Relaxed structures: Fm-3m HfN(100) on Pm-3m LaAlO3(110)

6 cells of HfN(100) on 3 of LaAlO3(110), with [011] along [1-11]; the film is strained by +2.4% and −3.4% in the plane and +0.3% along its normal. The learned potential PET-MAD placed the film on the substrate, for up to three pairs of terminations. DFT then relaxed up to 6 Å on each side of the interface, with the rest of the substrate held and the rest of the film rigid, and the same atoms of each slab alone.

The interface (21 Al, 36 Hf, 21 La, 36 N and 63 O atoms), relaxed in r2SCAN+rVV10:
177
Lattice="3.7748 5.3384 0 -7.5497 5.3384 0 0 0 44.8" pbc="T T F"
O -5.662 4.324 6.662
O -1.887 4.324 6.662
O 1.888 4.324 6.662
O 0.001 2.528 7.563
La -3.774 5.275 7.627
La 0.001 5.275 7.627
O -3.774 7.867 7.563
O 0.001 7.867 7.563
La -3.774 10.614 7.627
Al -1.886 2.825 7.736
Al 1.889 2.824 7.736
Al -1.886 8.163 7.736
O -5.661 6.617 8.871
O -1.886 6.617 8.871
O 1.889 6.617 8.871
O -1.887 3.895 9.188
O 1.887 3.895 9.188
O -1.887 9.234 9.188
O 0 0.019 10.347
Al -5.661 5.342 10.346
Al -1.886 5.342 10.346
Al 1.888 5.342 10.346
O -3.774 5.357 10.347
O 0 5.357 10.347
La -0.002 2.647 10.372
La -3.777 7.986 10.372
La -0.002 7.985 10.372
O -1.887 1.38 11.64
O -5.662 6.718 11.64
O -1.887 6.718 11.64
O -5.66 4.064 11.754
O -1.885 4.064 11.754
O 1.889 4.064 11.754
La 0 0 13.022
O -3.775 2.669 13.022
Al -1.887 2.669 13.022
O 0 2.669 13.022
Al 1.887 2.669 13.022
La -3.775 5.338 13.022
La 0 5.338 13.022
O -3.775 8.008 13.022
Al -1.887 8.008 13.022
O -1.887 1.335 14.357
O -5.662 4.004 14.357
O -1.887 4.004 14.357
O 1.887 4.004 14.357
O -5.662 6.673 14.357
O -1.887 6.673 14.357
O 0 0 15.691
La -3.775 2.669 15.691
La 0 2.669 15.691
Al -5.662 5.338 15.691
O -3.775 5.338 15.691
Al -1.887 5.338 15.691
O 0 5.338 15.691
Al 1.887 5.338 15.691
La -3.775 8.008 15.691
O -1.887 1.335 17.026
O -5.662 4.004 17.026
O -1.887 4.004 17.026
O 1.887 4.004 17.026
O -5.662 6.673 17.026
O -1.887 6.673 17.026
La 0 0 18.361
O -3.775 2.669 18.361
Al -1.887 2.669 18.361
O 0 2.669 18.361
Al 1.887 2.669 18.361
La -3.775 5.338 18.361
La 0 5.338 18.361
O -3.775 8.008 18.361
Al -1.887 8.008 18.361
O -1.855 1.356 19.745
O -1.884 4.041 19.651
O 1.855 4.012 19.684
O -5.671 6.638 19.673
O -1.917 6.681 19.696
O -1.873 9.314 19.745
La 0.027 2.64 20.977
Al -1.872 5.343 20.999
O 0.008 5.472 21.015
La -0.004 8.001 21.014
O -3.794 10.565 21.046
Al -5.683 5.329 21.055
O -3.78 5.319 21.054
Al 1.875 5.323 21.086
La -3.825 8.015 21.059
O -1.714 3.926 22.245
O 1.658 3.921 22.324
O -5.784 6.739 22.301
O -1.963 6.638 22.385
O -1.716 1.26 22.548
O -5.609 4.064 22.521
O 0.056 7.872 23.498
Al -1.916 2.771 23.641
La -3.768 5.43 23.627
O -3.809 8.1 23.594
La -0.069 5.268 23.734
Al -1.844 7.945 23.708
Al 1.885 2.712 23.8
La -7.478 5.363 23.789
O -0.119 2.57 24.271
O -2.169 4.201 24.752
O 1.871 4.434 24.777
O -5.498 6.428 24.8
N -2.321 1.942 26.742
N -7.378 5.497 26.744
Hf -0.124 2.417 26.779
N -4.798 3.787 26.835
Hf -2.614 4.194 26.787
N -0.402 4.648 26.819
Hf 1.769 5.023 26.792
Hf -5.175 5.983 26.822
N -2.99 6.38 26.839
Hf -0.787 6.909 26.8
Hf -3.248 8.583 26.857
N -5.467 8.175 26.954
N -0.128 2.402 28.978
N -2.627 4.179 29.023
N 1.764 5.073 29.005
N -5.165 5.955 29.035
N -0.752 6.851 28.984
N -3.26 8.63 28.989
Hf -2.331 1.95 29.087
Hf -4.823 3.743 29.106
Hf -0.431 4.643 29.088
Hf -7.368 5.51 29.096
Hf -2.96 6.389 29.109
Hf -5.473 8.182 29.138
Hf -0.125 2.398 31.274
Hf -2.636 4.175 31.289
Hf 1.765 5.067 31.296
Hf -5.161 5.964 31.302
Hf -0.752 6.85 31.279
Hf -3.271 8.628 31.283
N -2.322 1.958 31.37
N -4.844 3.737 31.382
N -0.443 4.619 31.376
N -7.356 5.516 31.377
N -2.953 6.401 31.387
N -5.476 8.181 31.398
Hf -2.326 1.955 33.593
N -0.124 2.399 33.593
Hf -4.842 3.734 33.593
N -2.64 4.179 33.593
Hf -0.438 4.624 33.593
N 1.764 5.069 33.593
Hf -7.359 5.513 33.593
N -5.157 5.958 33.593
Hf -2.955 6.403 33.593
N -0.753 6.848 33.593
Hf -5.471 8.183 33.593
N -3.27 8.628 33.593
Hf -0.124 2.399 35.845
Hf -2.64 4.178 35.845
Hf 1.764 5.068 35.845
Hf -5.157 5.957 35.845
Hf -0.753 6.847 35.845
Hf -3.269 8.627 35.845
N -2.324 1.954 35.867
N -4.841 3.733 35.867
N -0.437 4.623 35.867
N -7.357 5.513 35.867
N -2.954 6.402 35.867
N -5.47 8.182 35.867
Hf -2.324 1.954 38.009
Hf -4.84 3.734 38.009
Hf -0.436 4.623 38.009
Hf -7.357 5.513 38.009
Hf -2.953 6.403 38.009
Hf -5.469 8.182 38.009
N -0.122 2.399 38.209
N -2.639 4.178 38.209
N 1.765 5.068 38.209
N -5.155 5.958 38.209
N -0.751 6.848 38.209
N -3.268 8.627 38.209

The strained slab of Fm-3m HfN(100) alone (36 Hf and 36 N atoms), relaxed in r2SCAN+rVV10:
72
Lattice="3.7748 5.3384 0 -7.5497 5.3384 0 0 0 25.6" pbc="T T F"
N -2.349 1.931 7.077
N -4.866 3.711 7.077
N -0.462 4.6 7.077
N -7.383 5.49 7.077
N -2.978 6.38 7.077
N -5.495 8.159 7.077
Hf -0.147 2.376 7.259
Hf -2.664 4.156 7.259
Hf 1.74 5.045 7.259
Hf -5.18 5.935 7.259
Hf -0.776 6.825 7.259
Hf -3.293 8.604 7.259
N -0.147 2.377 9.36
N -2.664 4.156 9.36
N 1.74 5.046 9.36
N -5.18 5.935 9.36
N -0.776 6.825 9.36
N -3.293 8.605 9.36
Hf -2.349 1.932 9.452
Hf -4.866 3.711 9.452
Hf -0.462 4.601 9.452
Hf -7.382 5.491 9.452
Hf -2.978 6.38 9.452
Hf -5.495 8.16 9.452
Hf -0.147 2.377 11.614
Hf -2.664 4.156 11.614
Hf 1.74 5.046 11.614
Hf -5.18 5.936 11.614
Hf -0.776 6.825 11.614
Hf -3.293 8.605 11.614
N -2.349 1.932 11.725
N -4.866 3.711 11.725
N -0.462 4.601 11.725
N -7.382 5.491 11.725
N -2.978 6.381 11.725
N -5.495 8.16 11.725
Hf -2.349 1.932 13.925
N -0.147 2.377 13.925
Hf -4.866 3.711 13.925
N -2.664 4.156 13.925
Hf -0.462 4.601 13.925
N 1.74 5.046 13.925
Hf -7.382 5.491 13.925
N -5.18 5.936 13.925
Hf -2.978 6.381 13.925
N -0.776 6.825 13.925
Hf -5.495 8.16 13.925
N -3.293 8.605 13.925
N -2.348 1.931 16.198
Hf -0.147 2.376 16.177
N -4.864 3.711 16.198
Hf -2.663 4.155 16.177
N -0.46 4.6 16.198
Hf 1.741 5.045 16.177
N -7.381 5.49 16.198
Hf -5.18 5.935 16.177
N -2.977 6.38 16.198
Hf -0.776 6.825 16.177
N -5.493 8.159 16.198
Hf -3.293 8.604 16.177
Hf -2.347 1.931 18.341
Hf -4.863 3.711 18.341
Hf -0.459 4.601 18.341
Hf -7.38 5.49 18.341
Hf -2.976 6.38 18.341
Hf -5.492 8.16 18.341
N -0.145 2.376 18.54
N -2.662 4.156 18.54
N 1.742 5.046 18.54
N -5.178 5.935 18.54
N -0.774 6.825 18.54
N -3.291 8.604 18.54
